Relaxed structures: CrSc on amorphous HfO2

The learned potential PET-MAD made the oxide and the electrode by melting and quenching. DFT then relaxed the atoms toward forces of 0.1 eV/Å.

A periodic stack of oxide and electrode (Cr33Hf42O84Sc33), relaxed in r2SCAN:
192
Lattice="10.5 0 0 0 10.5 0 0 0 25.5011" pbc="T T T"
Hf 5.077 0.415 0.246
Hf 6.756 7.131 0.512
O 7.031 9.892 0.587
O 1.064 2.414 0.832
O 2.374 7.201 0.85
O 10.3 8.019 0.923
O 4.519 9.237 1.103
O 5.219 6.067 1.368
O 1.786 10.181 1.417
O 0.39 4.878 1.486
O 3.272 4.552 1.58
O 8.648 0.737 1.942
O 8.35 6.396 1.865
Hf 10.372 9.801 1.961
Hf 2.994 8.692 2.135
O 5.48 0.991 2.312
Hf 10.302 6.565 2.342
Hf 1.765 3.498 2.468
O 6.546 7.989 2.507
Hf 6.899 9.924 2.737
O 8.965 8.708 3.146
Hf 4.292 5.461 3.193
O 0.996 8.188 3.297
O 2.523 1.935 3.432
O 0.057 3.062 3.59
O 3.521 7.289 3.579
O 0.027 0.364 3.724
Hf 8.936 1.832 3.665
Hf 7.678 6.834 3.814
O 2.477 4.836 4.037
O 3.13 9.894 3.962
Hf 4.391 1.132 4.162
O 6.121 5.675 4.158
O 9.582 5.921 4.153
O 7.907 3.415 4.272
O 4.641 3.56 4.301
O 8.009 0.178 4.426
O 5.639 9.908 4.409
Hf 2.286 8.393 5.027
Hf 1.178 1.551 5.124
Hf 9.661 9.311 5.067
Hf 9.627 4.139 5.392
O 5.962 1.745 5.494
Hf 6.305 3.881 5.525
O 8.136 7.946 5.472
O 9.628 1.92 5.646
O 3.135 1.825 5.825
O 1.093 3.592 5.833
O 1.122 10.085 5.772
Hf 3.132 3.94 5.866
Hf 6.715 10.331 6.107
O 0.448 7.816 6.174
O 7.951 5.15 6.299
O 4.776 5.171 6.544
O 3.388 7.571 6.458
O 8.845 10.065 6.887
Sc 9.229 6.793 7.018
O 6.058 8.866 7.342
Cr 5.489 1.818 7.525
Hf 5.254 6.991 7.519
Sc 9.102 1.592 7.7
Cr 0.664 3.844 7.739
Sc 1.946 6.753 7.733
Sc 0.628 9.663 7.784
Cr 3.233 1.738 7.857
Sc 8.024 4.349 8.314
Sc 4.849 4.14 8.511
Sc 4.695 9.818 8.733
Sc 7.873 9.305 8.908
Cr 1.137 1.763 8.95
Cr 0.051 5.303 9.21
Cr 2.237 3.699 9.298
Cr 6.399 1.685 9.5
Cr 2.297 0.111 9.815
Cr 10.441 7.829 9.779
Cr 4.134 1.794 9.913
Cr 6.341 5.942 9.937
Cr 8.46 6.817 9.855
Cr 4.197 7.008 10.014
Cr 10.179 3.319 10.135
Cr 2.134 8.32 10.065
Cr 2.123 5.979 10.291
Cr 0.168 10.289 10.406
Cr 6.937 3.748 10.764
Cr 5.952 8.281 10.821
Sc 8.542 1.295 11.135
Cr 8.901 4.991 11.112
Cr 6.32 10.215 11.081
Sc 4.138 4.386 11.525
Cr 1.099 4.672 11.688
Sc 1.669 1.901 11.762
Cr 0.021 6.598 11.824
Cr 1.033 9.211 11.975
Sc 8.669 8.645 12.055
Sc 3.71 10.112 12.074
Sc 6.968 5.928 12.564
Sc 5.789 1.975 12.716
Sc 2.786 7.104 12.745
Sc 9.79 3.226 13.012
Cr 0.059 0.217 13.35
Sc 5.71 8.668 13.711
Cr 9.673 5.7 13.861
Cr 1.347 5.175 14.192
Sc 2.826 2.826 14.423
Cr 1.797 10.419 14.494
Sc 8.062 0.288 14.648
Sc 0.183 8.103 14.567
Sc 4.742 5.679 14.773
Sc 7.971 3.947 14.992
Cr 0.043 1.757 15.102
Cr 3.056 8.652 15.206
Sc 7.736 7.09 15.252
Cr 2.462 6.824 15.64
Sc 4.762 0.281 15.703
Cr 0.437 3.741 15.8
Cr 10.39 10.422 16.254
Sc 10.341 5.934 16.787
Sc 5.569 3.008 16.879
Sc 2.868 4.748 17.042
Sc 2.022 1.451 17.072
Sc 8.808 1.929 17.344
Sc 4.742 7.732 17.298
Sc 1.488 8.831 17.529
Sc 7.963 9.092 17.571
O 5.823 9.192 18.641
O 8.081 0.222 18.771
O 6.075 2.79 18.834
O 10.423 5.653 18.861
O 7.687 7.422 18.938
Hf 6.04 0.678 19.041
Hf 0.617 3.709 19.069
O 2.019 1.971 19.238
O 2.66 4.579 19.188
O 4.781 6.844 19.182
Hf 10.055 0.173 19.328
O 9.749 2.224 19.264
Hf 3.913 2.912 19.348
O 1.428 9.563 19.593
Hf 8.96 6.34 20.022
O 4.309 0.906 20.207
O 8.252 4.544 20.266
Hf 6.149 7.938 20.275
O 5.001 4.325 20.484
Hf 3.698 5.867 20.582
O 9.552 8.85 20.587
O 6.89 1.459 20.769
Hf 2.43 0.637 20.945
Hf 6.746 3.479 20.965
O 1.878 6.632 21.068
O 0.643 3.786 21.233
O 0.32 0.774 21.278
Hf 0.963 8.382 21.269
O 6.721 9.504 21.53
O 7.626 7.083 21.579
O 4.676 7.384 21.709
O 10.025 6.488 21.83
O 2.701 9.303 21.825
Hf 9.95 2.418 22.172
O 3.095 4.591 22.177
Hf 8.532 8.836 22.455
Hf 6.473 0.783 22.628
O 7.958 2.475 22.671
O 5.389 2.598 22.675
O 6.969 4.767 22.652
Hf 1.172 5.31 22.65
O 2.537 1.504 22.762
O 0.081 8.732 23.083
O 9.784 4.236 23.278
Hf 8.484 5.961 23.283
Hf 3.947 8.44 23.345
O 8.224 0.047 23.445
Hf 3.563 3.093 23.457
O 5.085 10.102 23.74
O 2.513 6.86 23.758
O 0.192 1.957 23.953
O 8.034 7.759 24.133
Hf 6.775 3.624 24.289
O 1.946 4.211 24.382
O 0.036 6.13 24.409
O 2.384 9.446 24.455
O 4.834 4.209 24.696
O 5.041 7.249 24.673
O 6.495 1.6 24.8
Hf 0.972 7.92 24.795
Hf 1.629 0.812 24.994
O 7.462 5.407 25.063
O 3.525 1.614 25.208
Hf 0.011 3.82 25.225
Hf 8.421 0.869 25.36
Hf 3.702 5.797 25.446
O 8.612 2.915 25.47
O 10.223 10.42 25.488

A periodic stack of oxide and electrode (Cr33Hf42O84Sc33), relaxed in r2SCAN:
192
Lattice="10.5 0 0 0 10.5 0 0 0 25.2651" pbc="T T T"
O 3.978 1.707 0.223
Hf 7.507 6.6 0.156
O 9.201 7.944 0.216
O 0.654 1.157 0.254
O 6.662 8.711 0.36
O 3.939 9.14 0.398
Hf 7.404 0.446 0.639
Hf 2.212 7.649 0.701
O 4.104 4.556 0.788
O 0.799 6.144 0.929
O 6.133 2.204 1.241
O 8.537 2.181 1.316
O 9.092 10.205 1.653
O 2.641 0.385 1.895
O 6.241 6.639 1.879
Hf 5.273 8.384 1.887
Hf 10.273 1.44 2.008
O 8.691 6.279 2.027
O 3.652 7.085 1.971
O 1.147 8.795 2.106
Hf 9.642 8.275 2.155
O 6.067 10.346 2.152
Hf 4.381 1.39 2.367
O 0.412 3.331 2.494
Hf 4.102 5.1 2.667
Hf 10.38 5.258 2.811
O 6.064 4.279 2.922
Hf 7.35 2.764 2.95
O 3.506 3.036 3.16
O 2.146 5.251 3.343
O 8.28 8.602 3.577
O 8.498 4.334 3.697
Hf 7.061 5.922 3.691
Hf 2.035 9.864 3.674
O 0.894 1.194 3.76
O 8.647 1.267 3.812
O 0.016 7.114 3.759
O 5.654 8.514 3.913
O 3.873 0.184 4.018
O 6.001 1.606 3.971
Hf 6.962 10.158 4.198
Hf 1.723 3.212 4.313
O 5.059 5.958 4.42
O 2.73 8.085 4.439
O 0.281 4.78 4.8
O 0.408 9.575 4.948
Hf 1.844 6.36 5.192
O 8.155 6.58 5.33
Hf 9.935 0.829 5.385
Hf 9.501 8.096 5.429
Hf 4.415 8.301 5.622
O 2.576 1.919 5.701
O 8.431 9.89 5.707
O 2.651 4.505 5.83
Hf 4.458 1.236 5.856
O 5.968 10.172 5.946
O 0.14 2.646 5.963
Hf 9.12 4.153 6.023
O 5.066 3.077 6.259
O 7.059 4.567 6.26
Hf 4.614 5.094 6.419
O 0.468 7.084 6.451
O 3.486 9.841 6.512
O 5.536 7.12 6.876
Sc 7.386 6.301 7.334
Sc 1.944 3.085 7.365
Sc 7.476 10.357 7.484
Cr 9.612 2.161 7.839
Sc 6.586 3.131 7.795
Sc 2.827 0.067 8.25
Sc 10.407 6.406 8.315
Cr 9.545 3.733 8.8
Sc 10.416 9.794 8.906
Sc 4.957 7.197 8.956
Cr 4.646 4.512 9.287
Cr 4.121 2.391 9.396
Cr 2.28 7.654 9.496
Sc 2.079 4.811 10.03
Sc 8.273 8.302 10.104
Sc 0.813 1.851 10.218
Sc 5.326 10.387 10.248
Sc 7.186 5.213 10.364
Sc 8.173 1.504 10.483
Cr 2.197 9.674 10.68
Cr 0.598 7.589 10.823
Cr 5.69 2.901 11.129
Cr 4.403 5.507 11.13
Cr 3.239 1.273 11.167
Cr 3.296 7.552 11.386
Sc 9.901 4.389 11.607
Cr 10.134 9.768 11.701
Cr 3.754 3.441 11.96
Sc 6.026 7.853 12.127
Cr 3.87 9.635 12.626
Cr 1.37 0.224 12.653
Cr 5.375 1.347 12.672
Cr 1.509 2.823 12.734
Cr 1.472 8.294 12.848
Cr 9.86 1.55 12.969
Sc 1.896 5.6 13.068
Sc 9.296 7.142 13.096
Sc 7.648 10.321 13.298
Sc 7.649 3.038 13.363
Cr 3.135 1.449 13.605
Sc 5.114 5.427 13.721
Cr 3.479 7.94 13.945
Cr 0.007 3.527 14.272
Cr 10.318 9.753 14.312
Cr 5.163 2.836 14.479
Cr 4.643 0.129 14.674
Cr 2.864 3.531 14.714
Cr 2.421 9.713 14.886
Cr 1.103 1.419 15.023
Cr 9.336 0.98 15.148
Cr 0.966 7.735 15.133
Sc 5.859 8.272 15.115
Cr 0.186 5.656 15.242
Cr 6.243 1.435 15.526
Sc 7.755 5.474 15.52
Sc 8.882 8.13 15.883
Cr 3.269 1.679 16.038
Sc 3.114 6.079 16.088
Sc 8.389 2.85 16.651
Sc 1.175 3.446 16.851
Sc 5.111 3.722 17.123
Sc 7.357 10.211 17.084
Sc 0.424 10.218 17.17
Sc 3.924 9.596 17.333
Sc 0.174 6.556 17.724
Sc 5.96 6.914 17.788
O 4.204 5.654 17.934
O 8.745 3.038 18.723
Hf 3.148 1.929 18.855
O 1.387 2.971 18.898
O 6.392 10.304 18.925
O 4.57 8.16 19.051
Hf 6.932 1.84 19.248
O 5.002 2.8 19.165
O 3.508 0.035 19.348
O 0.344 0.298 19.264
Hf 7.938 4.907 19.313
O 9.832 5.452 19.289
O 1.566 6.451 19.36
Hf 3.475 6.526 19.634
Hf 10.256 2.13 19.715
O 6.654 6.466 19.709
Hf 5.062 9.783 20.278
O 8.962 7.79 20.518
O 8.577 1.075 20.588
O 7.043 3.53 20.628
Hf 9.738 9.642 20.587
O 3.993 5.061 20.886
Hf 0.086 6.459 20.888
O 0.89 8.444 20.861
O 3.28 2.446 21.04
O 5.846 1.081 21.134
Hf 5.075 3.372 21.283
Hf 7.266 7.241 21.514
O 0.37 2.383 21.596
O 8.627 5.536 21.597
O 3.219 7.41 21.633
O 5.663 8.574 21.868
O 1.187 5.174 22.112
O 8.12 9.576 22.071
O 6.077 5.521 22.292
Hf 2.035 3.259 22.371
Hf 7.402 1.048 22.482
O 0.151 10.141 22.559
Hf 1.841 8.571 22.686
Hf 4.091 6.043 22.878
O 0.037 7.344 23.002
O 8.662 2.566 23.06
O 6.13 2.845 23.071
Hf 7.694 4.385 23.054
O 3.475 9.734 23.225
O 3.818 4.029 23.301
O 2.025 1.51 23.434
O 7.671 7.524 23.524
Hf 10.438 1.592 23.629
Hf 9.275 8.859 23.704
Hf 5.272 9.002 23.912
O 6.296 0.306 24.102
O 0.669 3.583 24.063
O 2.382 6.735 24.079
Hf 0.469 5.549 24.17
O 8.819 0.324 24.295
O 5.099 7.054 24.254
O 9.006 5.366 24.376
O 1.355 9.088 24.683
O 6.688 4.735 24.872
Hf 2.566 0.341 25.038
Hf 5.124 3.334 24.958

A periodic stack of oxide and electrode (Cr33Hf42O84Sc33), relaxed in r2SCAN:
192
Lattice="10.5 0 0 0 10.5 0 0 0 25.5353" pbc="T T T"
O 1.121 0.932 0.098
O 6.385 1.194 0.075
Hf 1.136 4.548 0.445
O 7.785 3.246 0.799
Hf 6.096 9.838 0.815
O 7.03 5.79 1.195
O 9.6 6.384 1.171
O 4.702 3.122 1.334
O 1.755 6.394 1.338
O 10.254 3.363 1.372
O 2.209 9.02 1.4
Hf 10.193 1.155 1.488
O 7.414 8.327 1.511
O 3.873 0.514 1.554
O 4.3 6.735 1.676
Hf 6.438 2.19 1.925
O 9.94 9.581 1.861
O 2.414 4.082 2.063
Hf 8.581 4.677 2.088
Hf 0.415 7.817 2.072
O 7.33 0.344 2.221
O 1.431 1.245 2.623
Hf 6.133 7.052 2.627
O 5.242 9.008 2.618
Hf 3.321 2.344 2.854
Hf 3.377 9.475 2.946
Hf 3.089 5.755 3.149
O 7.647 3.087 3.351
Hf 8.361 9.595 3.399
O 5.216 1.721 3.517
O 2.169 7.815 3.535
O 7.241 5.542 3.607
O 9.593 0.896 3.668
O 9.815 5.139 3.677
O 9.959 7.86 3.894
O 4.123 4.019 4.108
O 4.854 6.469 4.235
O 7.339 8.025 4.158
O 3.157 0.432 4.295
Hf 0.97 1.001 4.622
O 1.895 2.853 4.62
O 1.849 5.551 4.768
O 7.392 0.244 4.976
Hf 5.99 4.605 4.996
Hf 8.546 6.52 4.956
Hf 8.224 2.146 5.129
Hf 5.196 0.838 5.396
Hf 0.187 4.329 5.36
Hf 1.19 7.591 5.452
O 0.922 9.716 5.567
O 8.526 4.304 5.728
O 10.192 2.238 5.787
O 6.282 2.699 5.776
O 5.349 9.381 5.983
Hf 3.152 3.655 6.126
O 6.838 6.124 6.171
O 10.23 6.237 6.206
O 3.052 7.657 6.178
Hf 5.023 7.45 6.315
O 3.753 1.787 6.478
O 4.582 5.055 6.537
O 1.416 4.04 6.993
Sc 7.292 9.861 7.029
Sc 0.587 9.719 7.661
Sc 9.707 1.901 7.844
Cr 6.859 1.988 7.779
Sc 7.795 4.8 7.78
Cr 2.525 7.565 8.085
Sc 3.997 1.096 8.444
Sc 10.351 6.917 8.403
Sc 4.57 5.381 8.683
Sc 1.31 4.183 8.978
Cr 6.005 2.936 9.334
Cr 8.845 10.204 9.395
Cr 6.934 0.548 9.731
Sc 4.62 8.473 9.687
Cr 1.929 8.744 9.824
Sc 7.521 7.777 9.865
Cr 2.433 6.344 10.043
Sc 8.646 3.032 10.122
Sc 1.139 0.966 10.356
Cr 10.213 8.959 10.449
Cr 6.606 4.766 10.625
Sc 3.677 3.164 10.857
Cr 8.975 5.743 10.931
Cr 5.001 0.582 11.173
Cr 0.525 6.827 11.317
Cr 4.78 6.056 11.473
Cr 6.382 2.297 11.585
Cr 2.929 9.898 11.777
Sc 0.537 3.967 11.922
Cr 6.668 9.861 11.882
Cr 2.882 7.67 12.021
Sc 9.072 0.773 12.082
Cr 2.824 5.392 12.059
Cr 5.045 8.466 12.404
Cr 0.89 9.229 12.407
Cr 8.007 3.824 12.578
Sc 6.933 6.539 12.714
Sc 9.014 8.283 12.847
Cr 5.346 4.034 13
Cr 4.206 1.873 13.286
Cr 9.502 5.57 13.387
Cr 1.083 6.475 13.483
Cr 4.442 10.458 13.617
Sc 1.574 0.838 13.857
Sc 6.797 1.512 14.138
Sc 4.44 6.242 14.39
Sc 2.455 3.841 14.453
Sc 9.702 2.933 14.642
Cr 7.055 4.523 14.551
Sc 2.561 8.517 14.727
Sc 6.357 8.875 14.897
Cr 5.206 3.644 15.254
Cr 8.419 6.907 15.278
Cr 0.018 7.848 15.274
Sc 9.321 10.081 15.346
Cr 0.594 5.938 15.827
Cr 8.761 4.994 15.981
Sc 4.26 1.27 16.082
Sc 6.453 5.999 17.03
Sc 7.123 2.799 17.123
Sc 1.521 10.126 17.103
Sc 3.464 5.106 17.213
Cr 1.437 7.318 17.509
Sc 4.078 8.284 17.568
Sc 10.365 3.933 17.657
Sc 9.334 6.95 18.044
O 3.017 6.759 18.554
O 0.81 0.108 18.922
O 7.132 6.556 19.036
O 7.098 2.766 19.239
O 1.037 3.356 19.242
O 3.4 4.378 19.234
O 9.765 5.181 19.292
Hf 4.858 3.064 19.536
O 5.078 8.367 19.464
O 9.106 8.435 19.617
Hf 0.643 8.747 19.743
Hf 7.837 4.722 19.786
Hf 1.496 5.382 19.761
Hf 4.619 6.312 19.913
Hf 4.587 10.298 20.149
O 6.706 10.3 20.122
O 3.224 1.47 20.219
Hf 0.978 1.683 20.18
Hf 7.238 8.284 20.32
O 9.538 1.507 20.62
O 5.725 4.702 20.628
O 2.411 9.322 20.775
Hf 7.591 1.623 20.963
O 2.979 6.062 21.097
O 5.382 1.837 21.177
O 8.243 6.152 21.458
O 5.731 7.061 21.611
O 7.735 3.591 21.675
O 0.756 5.096 21.747
O 0.392 7.797 21.769
O 1.58 2.201 22.069
O 4.636 9.946 22.168
O 7.438 8.848 22.263
Hf 3.625 1.684 22.387
Hf 6.75 5.26 22.626
Hf 1.822 8.896 22.67
O 3.743 3.721 22.781
Hf 9.891 6.267 22.795
O 7.679 1.004 22.932
Hf 2.483 5.334 22.927
O 0.006 10.321 22.928
Hf 5.552 8.406 23.184
O 2.435 0.237 23.339
O 3.325 7.337 23.311
Hf 8.708 9.82 23.639
Hf 0.574 1.705 23.766
O 9.632 2.987 23.887
O 6.167 3.715 24.025
O 8.374 5.465 23.976
O 6.147 6.659 24.135
O 9.33 7.896 24.113
O 0.881 5.804 24.233
O 4.043 1.583 24.44
Hf 7.804 2.431 24.439
O 1.885 3.24 24.704
O 1.795 8.684 24.702
O 6.996 9.043 24.705
Hf 4.338 3.489 24.891
O 3.371 5.315 24.956
O 9.089 0.763 25.198
O 4.478 8.969 25.193
Hf 7.857 7.022 25.303
Hf 2.834 10.428 25.357
Hf 3.125 7.296 25.496

A periodic stack of oxide and electrode (Cr33Hf42O84Sc33), relaxed in r2SCAN:
192
Lattice="10.5 0 0 0 10.5 0 0 0 25.336" pbc="T T T"
O 5.108 0.683 0.322
Hf 3.644 7.309 0.416
O 1.508 1.899 0.538
Hf 7.537 7.247 0.509
Hf 3.572 2.103 0.653
O 8.963 2.959 0.722
O 9.314 6.024 0.744
O 7.424 10.202 0.934
O 1.772 6.569 1.064
O 5.63 7.88 1.18
Hf 7.16 1.829 1.402
O 4.23 5.539 1.363
O 6.906 5.441 1.511
O 0.916 9.722 1.482
O 5.331 3.074 1.592
O 3.366 8.862 1.729
Hf 9.385 9.644 1.81
Hf 5.241 9.814 1.982
Hf 9.062 4.541 2.062
O 8.282 7.991 2.409
O 3.525 0.743 2.538
O 0.468 4.164 2.528
Hf 2.331 5.237 2.509
O 2.968 3.304 2.619
O 8.831 0.806 2.694
O 7.694 3.19 2.811
O 6.067 1.027 2.93
Hf 5.615 5.377 3.074
Hf 1.958 9.922 3.167
O 3.833 6.236 3.594
Hf 4.489 2.247 3.726
O 10.365 9.325 3.71
O 8.464 5.347 3.917
O 1.167 1.073 4.029
O 5.223 9.277 3.965
O 6.247 6.842 4.306
Hf 8.167 7.491 4.313
Hf 1.14 3.128 4.351
O 5.717 3.822 4.36
O 1.741 5.13 4.431
Hf 9.456 0.558 4.603
O 9.687 2.643 4.6
O 2.417 8.612 4.726
Hf 7.776 3.337 4.836
Hf 4.326 7.737 4.885
O 7.903 9.398 4.984
O 3.105 3.028 5.3
O 4.795 1.127 5.37
O 7.663 1.405 5.537
O 9.685 7.208 5.614
Hf 6.223 10.313 5.799
Hf 0.825 8.387 6.138
Hf 2.794 4.92 6.336
O 4.362 6.134 6.263
O 10.302 10.285 6.325
O 0.803 3.795 6.391
O 8.298 4.244 6.556
Hf 10.004 5.423 6.574
O 5.075 8.639 6.565
O 1.444 6.461 6.678
Sc 3.855 1.904 7.092
Cr 1.185 0.331 7.71
Sc 5.503 6.751 7.848
Sc 8.936 10.419 7.933
Sc 3.843 9.387 8.087
Sc 1.059 3.053 8.311
Sc 7.743 3.326 8.325
Sc 1.466 6.718 8.831
Cr 1.044 9.357 8.807
Sc 8.816 7.049 8.999
Cr 5.656 0.94 9.088
Cr 5.152 2.584 9.747
Sc 3.452 4.606 9.824
Sc 6.999 9.317 9.925
Sc 2.815 0.901 9.959
Sc 10.349 1.03 10.328
Sc 6.52 4.965 10.635
Sc 4.324 7.761 10.717
Cr 9.867 8.958 10.692
Sc 9.928 4.349 10.873
Cr 1.611 8.898 11.045
Sc 7.414 1.921 11.06
Cr 10.364 6.928 11.298
Cr 1.951 6.439 11.887
Sc 4.923 0.366 12.111
Sc 7.768 7.14 12.083
Sc 2.243 2.895 12.153
Cr 5.069 3.301 12.496
Cr 3.957 5.952 12.544
Cr 1.095 10.305 12.547
Sc 8.32 10.03 12.942
Cr 0.173 7.903 13.207
Cr 2.925 8.774 13.264
Cr 7.635 3.742 13.394
Cr 0.835 5.113 13.418
Cr 5.913 5.151 13.353
Cr 9.233 5.538 13.42
Sc 9.918 2.159 13.531
Sc 5.663 8.115 13.898
Cr 2.522 0.694 14.084
Cr 6.591 1.562 14.077
Cr 3.28 4.555 14.096
Cr 4.17 2.107 14.423
Cr 2.217 6.975 14.501
Cr 8.925 8.022 14.658
Cr 1.718 2.853 14.787
Cr 5.04 10.423 14.879
Cr 5.576 3.847 15.161
Cr 9.611 4.082 15.312
Cr 3.367 8.865 15.335
Cr 4.297 5.905 15.406
Cr 10.31 6.574 15.404
Sc 0.637 9.578 15.409
Cr 7.742 2.846 15.617
Sc 7.433 5.942 15.569
Cr 1.273 4.843 15.775
Sc 8.002 10.38 15.994
Sc 5.757 1.474 16.848
Sc 0.278 2.146 16.882
Sc 3.264 3.712 16.903
Sc 2.99 0.532 16.97
Cr 9.283 4.844 17.226
Sc 5.315 8.204 17.253
Sc 2.181 7.203 17.477
Sc 9.243 7.665 17.607
Sc 6.118 4.317 17.939
O 8.064 4.04 18.75
O 0.636 8.228 18.655
Hf 8.16 2.003 18.813
O 4.122 4.154 18.802
O 6.083 2.234 18.855
O 3.911 7.742 18.917
Hf 0.429 10.25 18.928
O 10.25 2.106 18.956
O 3.774 0.175 19.147
O 1.995 5.848 19.3
O 6.282 9.078 19.298
Hf 4.098 2.164 19.356
O 5.995 5.808 19.417
Hf 1.02 3.711 19.709
O 8.916 7.497 19.827
O 9.042 10.347 19.755
Hf 4.05 5.831 19.963
Hf 7.851 5.678 20.152
O 9.879 5.107 20.252
Hf 0.494 6.84 20.309
Hf 4.511 9.172 20.262
O 2.58 2.687 20.613
O 1.031 0.462 20.723
Hf 7.707 8.968 20.738
O 7.828 1.718 20.954
O 0.062 2.894 21.31
O 1.302 8.267 21.314
Hf 9.716 1.058 21.537
O 7.112 7.114 21.53
O 4.126 7.405 21.546
O 4.263 4.757 21.639
O 1.39 5.125 21.636
O 7.814 4.402 21.811
O 5.911 9.377 21.9
O 3.395 10.031 21.993
Hf 2.314 1.394 22.162
O 8.842 9.779 22.313
O 4.943 1.779 22.375
Hf 9.87 4.514 22.377
Hf 6.923 2.589 22.616
Hf 2.578 8.196 22.74
O 9.927 6.543 22.823
Hf 2.916 4.682 23.077
Hf 5.82 7.277 23.058
O 0.594 0.81 23.225
O 9.055 2.487 23.209
O 1.872 2.986 23.286
Hf 5.007 0.07 23.509
O 6.949 0.772 23.629
O 2.175 6.448 23.827
O 4.537 5.979 24.099
O 4.225 8.556 24.091
O 6.88 8.535 24.229
Hf 8.297 9.944 24.231
O 3.086 0.708 24.252
O 0.109 4.569 24.34
O 6.944 6.028 24.331
O 1.287 8.634 24.27
O 6.666 3.148 24.561
Hf 0.195 6.719 24.668
Hf 10.416 2.602 24.753
O 3.846 3.625 24.758
Hf 1.288 10.475 24.984
O 9.761 0.455 25.302
Hf 5.623 4.637 25.279
O 9.278 8.356 25.272
